Relaxed structures from a DFT study of Sb substituting for Si at the metastable form of the coincidence interface of Si-terminated NiSi2(111) with O-terminated α-quartz SiO2(0001)

They can include metastable forms and reference structures, such as a clean host or a free molecule. Learned potentials proposed many of the starting structures, and made any amorphous part.

A slab (Ni37O48SbSi93, net moment 3.8 μB), relaxed in r2SCAN with the first 33 atoms held:
179
Lattice="9.52 3.2978 0 -7.616 6.5957 0 0 0 39.92" pbc="T T F"
Si -4.725 6.438 15.118
Si 0.007 7.894 15.111
Si -1.216 3.281 15.294
Si 3.422 4.505 15.457
O 3.299 1.285 15.722
O 0.062 6.481 15.89
O -1.65 4.631 16.091
O -0.281 2.346 16.247
O 0.057 9.114 16.187
O -5.008 5.403 16.331
O 2.869 5.795 16.277
O 3.897 3.492 16.68
Si -0.904 5.771 17.042
Si 3.814 1.872 17.183
Si 0.181 2.374 17.831
Si 2.185 5.782 17.799
Si 0.182 8.958 17.827
Si -5.48 5.61 17.904
Si 5.989 5.664 18.043
Ni -1.783 7.681 18.413
Ni 2.107 1.283 18.648
Ni 0.314 4.602 18.624
Ni 4.049 4.513 18.654
Ni 2.094 7.889 18.708
Ni -3.618 4.494 18.822
Ni 7.812 4.509 18.758
Si 5.904 3.304 19.25
Si 0.221 0.179 19.264
Si 2.149 3.438 19.348
Si -1.619 3.474 19.327
Si -3.626 6.698 19.329
Si 3.986 6.716 19.282
Si 0.19 6.78 19.31
O 2.368 9.024 6.498
O -2.16 7.375 6.634
O 0.921 4.12 6.866
O 5.605 5.747 6.885
O 2.718 2.308 7.579
O 7.406 3.977 7.665
O -0.723 0.845 8.047
Si 1.934 9.236 8.041
O 4.072 2.455 8.07
Si 1.761 3.574 8.132
Si -2.754 7.575 8.123
Si 6.479 5.287 8.164
O -3.748 6.404 8.602
O 0.892 8.163 8.633
O -2.021 3.091 8.764
O 2.734 4.647 8.853
O -6.348 6.038 9.071
O 0.67 3.002 9.19
O 5.407 4.819 9.291
O -1.659 7.823 9.289
Si -4.889 6.228 9.723
Si -0.81 3.176 9.827
Si -0.179 8.155 9.831
Si 3.93 4.666 9.937
O -0.83 4.638 10.508
O 7.409 2.966 10.631
O -4.493 4.936 10.626
O 2.665 0.951 10.654
O 3.831 3.349 10.87
O 3.706 5.946 10.899
O 0.285 7.015 10.876
O -1.076 2.08 10.984
Si 3.141 2.12 11.643
Si -0.283 5.693 11.583
Si 7.877 4.063 11.708
Si 4.317 7.217 11.66
O 3.103 8.007 12.359
O 1.821 2.611 12.457
O 0.937 5.096 12.481
O -1.554 6.093 12.496
O 4.263 1.534 12.648
O 9.079 3.497 12.618
O 6.614 4.413 12.675
O 5.367 6.723 12.804
Si 1.166 3.765 13.372
Si -2.433 7.061 13.414
Si 2.332 8.979 13.363
Si 5.895 5.463 13.666
O -0.311 3.441 13.963
O -3.429 6.056 14.233
O 1.32 8.034 14.207
O -6.096 6.474 14.271
O -1.409 7.941 14.333
O 4.643 4.796 14.465
O 2.167 3.958 14.629
O -2.599 2.599 14.844
Si -1.714 7.782 20.761
Si 2.13 1.245 20.897
Si 0.259 4.537 20.886
Si 4.039 4.471 20.884
Si 2.121 7.828 20.936
Si 7.846 4.53 20.963
Si -3.538 4.553 21.003
Ni 0.227 0.136 21.739
Ni -1.635 3.431 21.747
Ni 5.944 3.375 21.677
Ni -3.591 6.746 21.746
Ni 0.198 6.738 21.72
Ni 4.049 6.691 21.678
Ni 2.144 3.432 21.762
Si -5.486 5.613 22.441
Si 2.116 5.638 22.431
Si 5.959 5.597 22.42
Si 0.25 2.326 22.469
Si 4.039 2.326 22.468
Si -1.68 5.64 22.464
Si 0.227 8.921 22.459
Si 0.226 0.129 24.046
Si -1.662 3.433 24.035
Si 2.14 3.431 24.046
Si 5.939 3.409 23.995
Si -3.585 6.737 24.035
Si 0.204 6.736 24.024
Si 4.035 6.714 24.002
Ni 0.241 2.329 24.809
Ni 4.044 2.333 24.821
Ni -5.478 5.608 24.795
Ni -1.697 5.634 24.805
Ni 2.111 5.645 24.78
Ni 5.947 5.609 24.752
Ni 0.217 8.928 24.817
Si 4.027 4.54 25.523
Si 2.141 1.219 25.566
Si -3.578 4.503 25.576
Si 0.21 4.535 25.55
Si 7.85 4.535 25.569
Si -1.683 7.823 25.6
Si 2.129 7.832 25.571
Si 0.24 2.336 27.134
Si -5.464 5.609 27.147
Si -1.704 5.646 27.138
Si 2.11 5.649 27.12
Si 5.94 5.606 27.1
Si 4.044 2.319 27.152
Si 0.228 8.932 27.155
Ni 4.011 4.535 27.807
Ni 0.185 4.558 27.848
Ni 2.143 1.22 27.871
Ni -3.564 4.474 27.903
Ni 7.866 4.546 27.882
Ni -1.683 7.825 27.935
Ni 2.139 7.838 27.875
Si 2.095 3.443 28.627
Si 5.932 3.456 28.65
Si 0.255 0.124 28.711
Si -3.592 6.682 28.705
Si 4.015 6.716 28.726
Si 0.239 6.766 28.691
Si -1.665 3.42 28.759
Si 4.019 4.464 30.126
Si 7.899 4.529 30.237
Si 0.185 4.662 30.188
Si 2.232 1.277 30.265
Si -3.53 4.399 30.313
Si 2.157 7.822 30.296
Si -1.758 7.883 30.396
Ni 6 3.535 30.881
Ni 1.983 3.578 30.854
Ni -3.583 6.538 30.944
Ni 0.211 6.825 30.947
Ni 0.302 0.157 30.966
Ni 4.073 6.681 30.976
Ni -1.533 3.396 31.101
Ni 3.988 2.318 31.299
Si -1.682 5.712 31.76
Si 0.201 8.998 31.757
Si 0.351 2.245 31.922
Si 5.92 5.573 31.912
Ni 3.821 4.556 32.348
Si 1.616 5.484 32.284
Sb -5.491 5.6 32.442
Si 2.575 2.751 32.997
Si -0.54 4.383 33.271
Si -1.72 2.386 33.407
Si 9.146 3.545 33.391
Si 3.452 6.471 33.467

A slab (Ni37O48SbSi93, net moment 3.7 μB), relaxed in r2SCAN with the first 33 atoms held:
179
Lattice="9.52 3.2978 0 -7.616 6.5957 0 0 0 39.92" pbc="T T F"
Si -4.725 6.438 15.118
Si 0.007 7.894 15.111
Si -1.216 3.281 15.294
Si 3.422 4.505 15.457
O 3.299 1.285 15.722
O 0.062 6.481 15.89
O -1.65 4.631 16.091
O -0.281 2.346 16.247
O 0.057 9.114 16.187
O -5.008 5.403 16.331
O 2.869 5.795 16.277
O 3.897 3.492 16.68
Si -0.904 5.771 17.042
Si 3.814 1.872 17.183
Si 0.181 2.374 17.831
Si 2.185 5.782 17.799
Si 0.182 8.958 17.827
Si -5.48 5.61 17.904
Si 5.989 5.664 18.043
Ni -1.783 7.681 18.413
Ni 2.107 1.283 18.648
Ni 0.314 4.602 18.624
Ni 4.049 4.513 18.654
Ni 2.094 7.889 18.708
Ni -3.618 4.494 18.822
Ni 7.812 4.509 18.758
Si 5.904 3.304 19.25
Si 0.221 0.179 19.264
Si 2.149 3.438 19.348
Si -1.619 3.474 19.327
Si -3.626 6.698 19.329
Si 3.986 6.716 19.282
Si 0.19 6.78 19.31
O 2.37 9.027 6.499
O -2.165 7.371 6.632
O 0.915 4.117 6.868
O 5.605 5.75 6.884
O 2.713 2.305 7.581
O 7.406 3.978 7.663
O -0.724 0.846 8.048
Si 1.933 9.236 8.041
O 4.069 2.454 8.066
Si 1.757 3.571 8.133
Si -2.757 7.573 8.121
Si 6.478 5.288 8.162
O -3.752 6.403 8.603
O 0.889 8.164 8.63
O -2.023 3.091 8.764
O 2.731 4.644 8.853
O -6.351 6.037 9.074
O 0.668 3 9.194
O 5.405 4.818 9.287
O -1.661 7.821 9.285
Si -4.891 6.226 9.725
Si -0.813 3.175 9.828
Si -0.182 8.154 9.828
Si 3.929 4.664 9.934
O -0.832 4.637 10.51
O 7.405 2.965 10.628
O -4.495 4.934 10.626
O 2.664 0.948 10.658
O 3.831 3.345 10.866
O 3.706 5.942 10.898
O 0.284 7.015 10.873
O -1.082 2.08 10.986
Si 3.139 2.12 11.643
Si -0.284 5.695 11.582
Si 7.878 4.057 11.707
Si 4.321 7.21 11.66
O 3.111 7.995 12.37
O 1.82 2.614 12.455
O 0.934 5.099 12.483
O -1.556 6.097 12.493
O 9.088 3.489 12.604
O 4.261 1.537 12.652
O 6.621 4.401 12.685
O 5.378 6.713 12.796
Si 1.165 3.768 13.372
Si -2.434 7.062 13.414
Si 2.336 8.975 13.362
Si 5.899 5.457 13.666
O -0.311 3.441 13.963
O -3.429 6.055 14.233
O 1.319 8.036 14.206
O -6.096 6.475 14.271
O -1.41 7.941 14.334
O 4.644 4.796 14.465
O 2.167 3.958 14.629
O -2.599 2.598 14.847
Si -1.713 7.781 20.764
Si 2.131 1.245 20.898
Si 0.257 4.533 20.887
Si 4.04 4.471 20.884
Si 2.122 7.829 20.936
Si 7.843 4.535 20.962
Si -3.537 4.556 21.003
Ni 0.223 0.14 21.728
Ni 5.945 3.376 21.674
Ni 0.203 6.732 21.713
Ni 4.05 6.693 21.669
Ni -1.639 3.433 21.756
Ni 2.144 3.432 21.759
Ni -3.592 6.749 21.752
Si -5.492 5.614 22.428
Si 2.122 5.636 22.428
Si 5.954 5.596 22.419
Si 0.228 8.916 22.445
Si 0.25 2.327 22.461
Si 4.041 2.331 22.469
Si -1.678 5.643 22.462
Si 0.219 0.132 24.035
Si -1.666 3.435 24.044
Si 2.148 3.426 24.044
Si 5.945 3.407 23.992
Si -3.585 6.739 24.04
Si 0.218 6.723 24.018
Si 4.04 6.714 23.994
Ni 0.242 2.332 24.801
Ni 4.055 2.338 24.818
Ni -5.496 5.609 24.771
Ni -1.689 5.643 24.806
Ni 2.135 5.637 24.774
Ni 5.938 5.605 24.756
Ni 0.221 8.91 24.796
Si 2.146 1.222 25.547
Si -3.585 4.512 25.536
Si 0.224 4.543 25.543
Si 7.848 4.521 25.533
Si 4.032 4.531 25.562
Si -1.678 7.83 25.612
Si 2.125 7.822 25.57
Si 0.243 2.341 27.124
Si -5.48 5.619 27.121
Si 2.132 5.641 27.12
Si 5.938 5.605 27.103
Si -1.689 5.657 27.14
Si 0.222 8.916 27.139
Si 4.053 2.333 27.152
Ni 2.158 1.229 27.835
Ni -3.573 4.502 27.831
Ni 7.859 4.521 27.824
Ni 0.219 4.568 27.836
Ni 4.027 4.529 27.882
Ni 2.123 7.826 27.884
Ni -1.681 7.839 27.959
Si -1.66 3.414 28.633
Si 0.267 0.153 28.662
Si 2.099 3.425 28.662
Si 5.968 3.456 28.718
Si -3.592 6.694 28.712
Si 4.035 6.728 28.699
Si 0.212 6.753 28.739
Si -3.547 4.431 30.201
Si 4.019 4.406 30.216
Si 7.926 4.496 30.194
Si 0.168 4.632 30.204
Si 2.232 1.295 30.253
Si 2.098 7.855 30.254
Si -1.786 7.913 30.424
Ni 0.341 0.176 30.903
Ni -1.604 3.358 30.872
Ni 1.942 3.517 30.904
Ni 6.046 3.576 30.98
Ni -3.621 6.521 30.963
Ni 0.148 6.811 31.037
Ni 4.029 6.765 30.963
Ni 3.994 2.317 31.458
Si -1.675 5.547 31.844
Si 1.996 5.742 31.757
Si 0.259 9.02 31.815
Si 6.001 5.675 31.941
Si 0.201 2.289 32.17
Si -5.586 5.584 32.163
Ni 3.78 4.678 32.454
Si 2.498 2.906 33.115
Si 0.07 0.042 33.271
Si -1.744 3.534 33.26
Si 4.267 6.716 33.4
Sb -3.769 7.177 33.445

A slab (Ni37O48SbSi93, net moment 3.8 μB), relaxed in r2SCAN with the first 33 atoms held:
179
Lattice="9.52 3.2978 0 -7.616 6.5957 0 0 0 39.92" pbc="T T F"
Si -4.725 6.438 15.118
Si 0.007 7.894 15.111
Si -1.216 3.281 15.294
Si 3.422 4.505 15.457
O 3.299 1.285 15.722
O 0.062 6.481 15.89
O -1.65 4.631 16.091
O -0.281 2.346 16.247
O 0.057 9.114 16.187
O -5.008 5.403 16.331
O 2.869 5.795 16.277
O 3.897 3.492 16.68
Si -0.904 5.771 17.042
Si 3.814 1.872 17.183
Si 0.181 2.374 17.831
Si 2.185 5.782 17.799
Si 0.182 8.958 17.827
Si -5.48 5.61 17.904
Si 5.989 5.664 18.043
Ni -1.783 7.681 18.413
Ni 2.107 1.283 18.648
Ni 0.314 4.602 18.624
Ni 4.049 4.513 18.654
Ni 2.094 7.889 18.708
Ni -3.618 4.494 18.822
Ni 7.812 4.509 18.758
Si 5.904 3.304 19.25
Si 0.221 0.179 19.264
Si 2.149 3.438 19.348
Si -1.619 3.474 19.327
Si -3.626 6.698 19.329
Si 3.986 6.716 19.282
Si 0.19 6.78 19.31
O 2.365 9.019 6.498
O -2.157 7.377 6.635
O 0.922 4.118 6.865
O 5.607 5.743 6.883
O 2.718 2.307 7.58
O 7.407 3.975 7.664
O -0.722 0.842 8.048
Si 1.935 9.233 8.041
O 4.072 2.454 8.072
Si 1.76 3.572 8.132
Si -2.752 7.575 8.123
Si 6.479 5.284 8.163
O -3.746 6.402 8.601
O 0.894 8.161 8.636
O -2.022 3.089 8.764
O 2.733 4.644 8.855
O -6.346 6.037 9.069
O 0.669 3.001 9.19
O 5.407 4.816 9.289
O -1.658 7.823 9.29
Si -4.888 6.23 9.722
Si -0.811 3.177 9.827
Si -0.179 8.155 9.833
Si 3.93 4.667 9.937
O -0.83 4.64 10.504
O 2.666 0.956 10.648
O 7.41 2.968 10.629
O -4.492 4.941 10.63
O 3.832 3.352 10.875
O 3.708 5.95 10.894
O 0.283 7.017 10.881
O -1.078 2.083 10.987
Si 3.142 2.12 11.642
Si -0.282 5.692 11.583
Si 7.878 4.063 11.708
Si 4.319 7.218 11.66
O 3.105 8.003 12.363
O 1.823 2.608 12.459
O 0.938 5.093 12.478
O -1.553 6.088 12.499
O 4.265 1.53 12.645
O 9.082 3.496 12.614
O 6.616 4.409 12.679
O 5.37 6.72 12.801
Si 1.166 3.764 13.372
Si -2.432 7.058 13.414
Si 2.334 8.978 13.363
Si 5.896 5.462 13.666
O -0.31 3.441 13.964
O -3.429 6.055 14.234
O 1.319 8.035 14.207
O -6.096 6.474 14.271
O -1.41 7.941 14.333
O 4.643 4.797 14.465
O 2.167 3.958 14.629
O -2.599 2.599 14.845
Si -1.712 7.781 20.761
Si 2.134 1.24 20.898
Si 0.259 4.535 20.887
Si 4.039 4.471 20.883
Si 2.123 7.829 20.936
Si -3.537 4.546 21.003
Si 7.847 4.53 20.964
Ni 0.229 0.137 21.737
Ni 5.943 3.374 21.67
Ni -3.587 6.738 21.743
Ni 0.202 6.736 21.716
Ni 4.048 6.69 21.679
Ni -1.634 3.428 21.753
Ni 2.145 3.429 21.757
Si -5.485 5.612 22.438
Si 2.117 5.633 22.43
Si 5.957 5.594 22.418
Si 0.227 8.92 22.449
Si 0.253 2.325 22.473
Si 4.04 2.32 22.459
Si -1.675 5.638 22.464
Si 0.229 0.132 24.045
Si -1.659 3.431 24.042
Si 2.145 3.425 24.042
Si 5.936 3.406 23.988
Si -3.576 6.726 24.032
Si 0.213 6.736 24.021
Si 4.034 6.713 24.004
Ni 5.942 5.605 24.75
Ni 0.249 2.33 24.816
Ni 4.047 2.317 24.803
Ni -5.477 5.611 24.79
Ni -1.679 5.635 24.81
Ni 2.115 5.637 24.778
Ni 0.216 8.931 24.801
Si 4.027 4.52 25.518
Si 2.125 7.83 25.548
Si 2.148 1.219 25.578
Si -3.569 4.504 25.555
Si 0.219 4.533 25.573
Si 7.851 4.536 25.558
Si -1.678 7.826 25.598
Si 0.25 2.337 27.143
Si 4.046 2.303 27.141
Si -5.454 5.614 27.139
Si 2.108 5.636 27.119
Si 5.937 5.6 27.093
Si -1.685 5.651 27.143
Si 0.221 8.939 27.14
Ni 4.004 4.498 27.8
Ni 2.131 7.841 27.843
Ni 2.157 1.215 27.896
Ni -3.546 4.486 27.869
Ni 0.201 4.549 27.888
Ni 7.862 4.552 27.866
Ni -1.677 7.839 27.937
Si 4.034 6.695 28.601
Si 0.252 0.139 28.672
Si 2.098 3.424 28.687
Si 5.941 3.46 28.681
Si -3.564 6.683 28.722
Si 0.228 6.768 28.693
Si -1.667 3.426 28.757
Si 4.013 4.398 30.128
Si 7.907 4.526 30.211
Si 0.163 4.667 30.246
Si 2.149 7.858 30.204
Si 2.272 1.258 30.312
Si -3.548 4.413 30.281
Si -1.786 7.938 30.427
Ni 4.029 6.653 30.803
Ni 0.336 0.121 30.929
Ni 1.948 3.543 30.944
Ni 6.018 3.596 30.932
Ni -3.57 6.528 30.976
Ni 0.206 6.87 30.961
Ni -1.598 3.399 31.117
Ni 3.991 2.355 31.327
Si 0.26 2.207 31.802
Si -5.463 5.528 31.811
Si -1.636 5.711 31.809
Si 0.207 9.039 31.784
Si 2.013 5.884 31.873
Si 5.852 5.649 32.016
Ni 3.784 4.655 32.343
Si 3.966 6.849 33.256
Si -0.221 0.228 33.357
Si -1.74 2.229 33.381
Si -0.693 4.261 33.397
Sb 1.931 3.392 33.587

A slab (Ni37O48SbSi93, net moment 3.8 μB), relaxed in r2SCAN with the first 33 atoms held:
179
Lattice="9.52 3.2978 0 -7.616 6.5957 0 0 0 39.92" pbc="T T F"
Si -4.725 6.438 15.118
Si 0.007 7.894 15.111
Si -1.216 3.281 15.294
Si 3.422 4.505 15.457
O 3.299 1.285 15.722
O 0.062 6.481 15.89
O -1.65 4.631 16.091
O -0.281 2.346 16.247
O 0.057 9.114 16.187
O -5.008 5.403 16.331
O 2.869 5.795 16.277
O 3.897 3.492 16.68
Si -0.904 5.771 17.042
Si 3.814 1.872 17.183
Si 0.181 2.374 17.831
Si 2.185 5.782 17.799
Si 0.182 8.958 17.827
Si -5.48 5.61 17.904
Si 5.989 5.664 18.043
Ni -1.783 7.681 18.413
Ni 2.107 1.283 18.648
Ni 0.314 4.602 18.624
Ni 4.049 4.513 18.654
Ni 2.094 7.889 18.708
Ni -3.618 4.494 18.822
Ni 7.812 4.509 18.758
Si 5.904 3.304 19.25
Si 0.221 0.179 19.264
Si 2.149 3.438 19.348
Si -1.619 3.474 19.327
Si -3.626 6.698 19.329
Si 3.986 6.716 19.282
Si 0.19 6.78 19.31
O 2.37 9.028 6.498
O -2.158 7.375 6.635
O 0.928 4.123 6.863
O 5.606 5.749 6.887
O 2.723 2.312 7.577
O 7.406 3.978 7.668
O -0.722 0.848 8.047
Si 1.936 9.239 8.041
O 4.076 2.458 8.073
Si 1.765 3.576 8.131
Si -2.751 7.577 8.123
Si 6.48 5.29 8.165
O -3.745 6.405 8.603
O 0.895 8.166 8.635
O -2.019 3.095 8.763
O 2.737 4.649 8.855
O -6.346 6.042 9.071
O 0.672 3.005 9.187
O 5.41 4.824 9.295
O -1.656 7.825 9.289
Si -4.887 6.232 9.723
Si -0.808 3.179 9.826
Si -0.177 8.157 9.832
Si 3.932 4.671 9.939
O -0.827 4.639 10.509
O 7.412 2.967 10.633
O -4.492 4.942 10.629
O 2.668 0.958 10.652
O 3.834 3.354 10.874
O 3.706 5.952 10.899
O 0.287 7.017 10.876
O -1.072 2.081 10.982
Si 3.141 2.125 11.643
Si -0.282 5.696 11.584
Si 7.876 4.067 11.708
Si 4.314 7.223 11.661
O 3.097 8.014 12.353
O 1.819 2.616 12.453
O 0.935 5.101 12.486
O -1.557 6.098 12.491
O 9.073 3.503 12.627
O 4.259 1.538 12.653
O 6.609 4.422 12.669
O 5.359 6.729 12.809
Si 1.165 3.768 13.372
Si -2.434 7.063 13.414
Si 2.33 8.982 13.364
Si 5.892 5.467 13.666
O -0.311 3.442 13.963
O -3.429 6.056 14.233
O 1.32 8.034 14.208
O -6.095 6.474 14.271
O -1.409 7.942 14.332
O 4.644 4.796 14.466
O 2.167 3.957 14.629
O -2.6 2.6 14.843
Si -1.713 7.78 20.761
Si 2.131 1.243 20.898
Si 0.261 4.534 20.885
Si 4.037 4.473 20.885
Si 2.121 7.832 20.936
Si 7.843 4.533 20.963
Si -3.537 4.55 21.003
Ni 0.222 0.142 21.739
Ni 5.941 3.374 21.675
Ni -3.589 6.742 21.747
Ni 0.202 6.735 21.711
Ni 4.047 6.695 21.68
Ni -1.634 3.432 21.754
Ni 2.145 3.429 21.766
Si -5.491 5.618 22.436
Si 2.115 5.636 22.431
Si 5.957 5.596 22.415
Si 0.25 2.328 22.48
Si 4.039 2.322 22.469
Si -1.676 5.643 22.466
Si 0.226 8.917 22.452
Si 0.216 0.136 24.046
Si -1.659 3.434 24.043
Si 5.936 3.406 23.994
Si -3.583 6.731 24.036
Si 0.212 6.729 24.015
Si 4.032 6.721 24.004
Si 2.145 3.425 24.051
Ni 5.944 5.61 24.745
Ni 0.245 2.334 24.831
Ni 4.051 2.319 24.822
Ni -5.494 5.623 24.788
Ni -1.684 5.64 24.81
Ni 2.118 5.64 24.78
Ni 0.212 8.915 24.802
Si -3.583 4.514 25.537
Si 4.031 4.527 25.517
Si 7.844 4.523 25.547
Si 2.147 1.225 25.588
Si 0.218 4.542 25.565
Si -1.68 7.821 25.622
Si 2.124 7.828 25.565
Si -5.479 5.626 27.143
Si 2.115 5.637 27.124
Si 5.933 5.604 27.092
Si -1.695 5.652 27.147
Si 0.22 8.909 27.147
Si 0.239 2.335 27.157
Si 4.053 2.302 27.162
Ni -3.578 4.503 27.832
Ni 4.02 4.503 27.796
Ni 7.847 4.517 27.839
Ni 2.151 1.227 27.908
Ni 0.196 4.562 27.872
Ni 2.133 7.827 27.87
Ni -1.677 7.821 27.977
Si 4.034 6.695 28.641
Si 0.242 0.121 28.677
Si -1.689 3.414 28.654
Si 5.931 3.446 28.695
Si 2.102 3.454 28.666
Si -3.576 6.681 28.74
Si 0.238 6.76 28.737
Si 4.015 4.456 30.142
Si -3.567 4.45 30.234
Si 7.881 4.511 30.189
Si 0.143 4.676 30.233
Si 2.255 1.296 30.323
Si 2.161 7.844 30.29
Si -1.766 7.87 30.509
Ni 0.323 0.172 30.93
Ni -1.652 3.401 30.918
Ni 6.004 3.546 30.946
Ni 1.957 3.63 30.92
Ni 4.099 6.685 30.855
Ni -3.603 6.542 31.002
Ni 0.231 6.852 31.012
Ni 3.967 2.366 31.374
Si 0.285 2.307 31.737
Si -5.515 5.53 31.828
Si -1.658 5.617 31.79
Si 0.248 9.065 31.817
Si 5.962 5.62 31.942
Ni 3.826 4.702 32.373
Si 1.574 5.463 32.419
Si 2.55 2.88 33.059
Si 3.463 6.819 33.157
Si -1.534 2.675 33.269
Si -0.201 0.426 33.351
Sb -0.569 5.005 34.101

A slab (Ni37O48Si94, net moment 3.8 μB), relaxed in r2SCAN with the first 33 atoms held:
179
Lattice="9.52 3.2978 0 -7.616 6.5957 0 0 0 39.92" pbc="T T F"
Si -4.725 6.438 15.118
Si 0.007 7.894 15.111
Si -1.216 3.281 15.294
Si 3.422 4.505 15.457
O 3.299 1.285 15.722
O 0.062 6.481 15.89
O -1.65 4.631 16.091
O -0.281 2.346 16.247
O 0.057 9.114 16.187
O -5.008 5.403 16.331
O 2.869 5.795 16.277
O 3.897 3.492 16.68
Si -0.904 5.771 17.042
Si 3.814 1.872 17.183
Si 0.181 2.374 17.831
Si 2.185 5.782 17.799
Si 0.182 8.958 17.827
Si -5.48 5.61 17.904
Si 5.989 5.664 18.043
Ni -1.783 7.681 18.413
Ni 2.107 1.283 18.648
Ni 0.314 4.602 18.624
Ni 4.049 4.513 18.654
Ni 2.094 7.889 18.708
Ni -3.618 4.494 18.822
Ni 7.812 4.509 18.758
Si 5.904 3.304 19.25
Si 0.221 0.179 19.264
Si 2.149 3.438 19.348
Si -1.619 3.474 19.327
Si -3.626 6.698 19.329
Si 3.986 6.716 19.282
Si 0.19 6.78 19.31
O 2.362 9.021 6.497
O -2.161 7.374 6.634
O 0.922 4.118 6.864
O 5.601 5.743 6.886
O 2.717 2.307 7.581
O 7.402 3.974 7.668
O -0.727 0.842 8.048
Si 1.931 9.233 8.04
O 4.071 2.454 8.072
Si 1.759 3.572 8.132
Si -2.755 7.573 8.123
Si 6.475 5.285 8.165
O -3.749 6.401 8.601
O 0.891 8.161 8.635
O -2.024 3.09 8.762
O 2.731 4.646 8.854
O -6.349 6.037 9.068
O 0.666 3.002 9.189
O 5.405 4.819 9.295
O -1.661 7.82 9.29
Si -4.891 6.226 9.721
Si -0.814 3.176 9.825
Si -0.181 8.153 9.833
Si 3.927 4.665 9.939
O -0.834 4.638 10.506
O 7.406 2.965 10.631
O -4.495 4.934 10.624
O 2.663 0.949 10.652
O 3.827 3.347 10.871
O 3.703 5.944 10.901
O 0.283 7.014 10.879
O -1.08 2.08 10.983
Si 3.141 2.116 11.643
Si -0.282 5.69 11.583
Si 7.877 4.061 11.707
Si 4.318 7.214 11.66
O 3.108 8.003 12.366
O 1.823 2.603 12.462
O 0.94 5.089 12.475
O -1.549 6.086 12.503
O 4.268 1.529 12.642
O 9.085 3.495 12.611
O 6.618 4.407 12.681
O 5.373 6.718 12.798
Si 1.167 3.762 13.372
Si -2.431 7.058 13.414
Si 2.334 8.979 13.363
Si 5.897 5.46 13.666
O -0.31 3.44 13.963
O -3.431 6.055 14.232
O 1.318 8.036 14.205
O -6.097 6.475 14.273
O -1.411 7.941 14.334
O 4.643 4.797 14.465
O 2.167 3.958 14.629
O -2.599 2.599 14.845
Si -1.711 7.781 20.762
Si 2.131 1.244 20.895
Si 0.26 4.531 20.885
Si 4.038 4.471 20.885
Si 2.123 7.829 20.935
Si 7.839 4.534 20.963
Si -3.534 4.555 21.003
Ni 0.221 0.14 21.728
Ni 5.94 3.374 21.682
Ni -3.591 6.749 21.748
Ni 0.206 6.731 21.712
Ni 4.053 6.696 21.676
Ni -1.636 3.433 21.759
Ni 2.146 3.427 21.767
Si -5.491 5.621 22.432
Si 2.124 5.634 22.428
Si 5.956 5.595 22.426
Si 0.226 8.915 22.449
Si 0.25 2.324 22.474
Si 4.039 2.326 22.484
Si -1.677 5.646 22.463
Si 0.215 0.133 24.034
Si -1.666 3.434 24.047
Si 5.938 3.404 24.002
Si -3.586 6.742 24.037
Si 0.218 6.722 24.013
Si 4.04 6.718 24.001
Si 2.147 3.417 24.051
Ni 0.237 2.323 24.822
Ni -5.498 5.625 24.78
Ni -1.69 5.649 24.803
Ni 2.136 5.629 24.772
Ni 5.939 5.606 24.768
Ni 0.219 8.907 24.797
Ni 4.051 2.327 24.85
Si -3.587 4.521 25.531
Si 0.222 4.541 25.527
Si 7.842 4.513 25.548
Si 2.143 1.226 25.584
Si 4.033 4.527 25.568
Si -1.674 7.83 25.631
Si 2.128 7.816 25.556
Si 0.238 2.337 27.141
Si -5.485 5.635 27.129
Si 2.134 5.625 27.114
Si 5.926 5.605 27.114
Si -1.701 5.665 27.134
Si 0.222 8.913 27.141
Si 4.064 2.32 27.192
Ni -3.595 4.519 27.826
Ni 7.839 4.512 27.847
Ni 0.198 4.566 27.806
Ni 2.152 1.234 27.904
Ni 4.03 4.514 27.885
Ni 2.136 7.812 27.856
Ni -1.655 7.833 27.994
Si 0.242 0.145 28.645
Si -1.685 3.426 28.582
Si 2.08 3.462 28.676
Si -3.57 6.708 28.717
Si 4.044 6.707 28.685
Si 5.948 3.445 28.756
Si 0.24 6.738 28.753
Si -3.576 4.5 30.204
Si 0.148 4.64 30.154
Si 7.879 4.56 30.221
Si 2.175 7.874 30.173
Si 2.252 1.294 30.341
Si 4.005 4.471 30.265
Si -1.692 7.89 30.526
Ni -1.671 3.473 30.803
Ni 0.286 0.174 30.89
Ni 1.872 3.531 30.918
Ni 4.099 6.77 30.945
Ni 6.063 3.544 31.02
Ni -3.536 6.612 30.966
Ni 0.317 6.768 31.074
Ni 3.97 2.423 31.433
Si -1.65 5.607 31.794
Si -5.458 5.686 31.769
Si 0.314 9.002 31.815
Si 0.185 2.239 31.896
Si 5.963 5.672 31.915
Ni 3.514 4.854 32.416
Si 2.421 6.971 32.49
Si 1.161 5.015 32.637
Si 2.513 2.845 33.081
Si -1.612 3.192 33.138
Si 2.202 9.299 33.34
Si -0.801 5.259 34.013
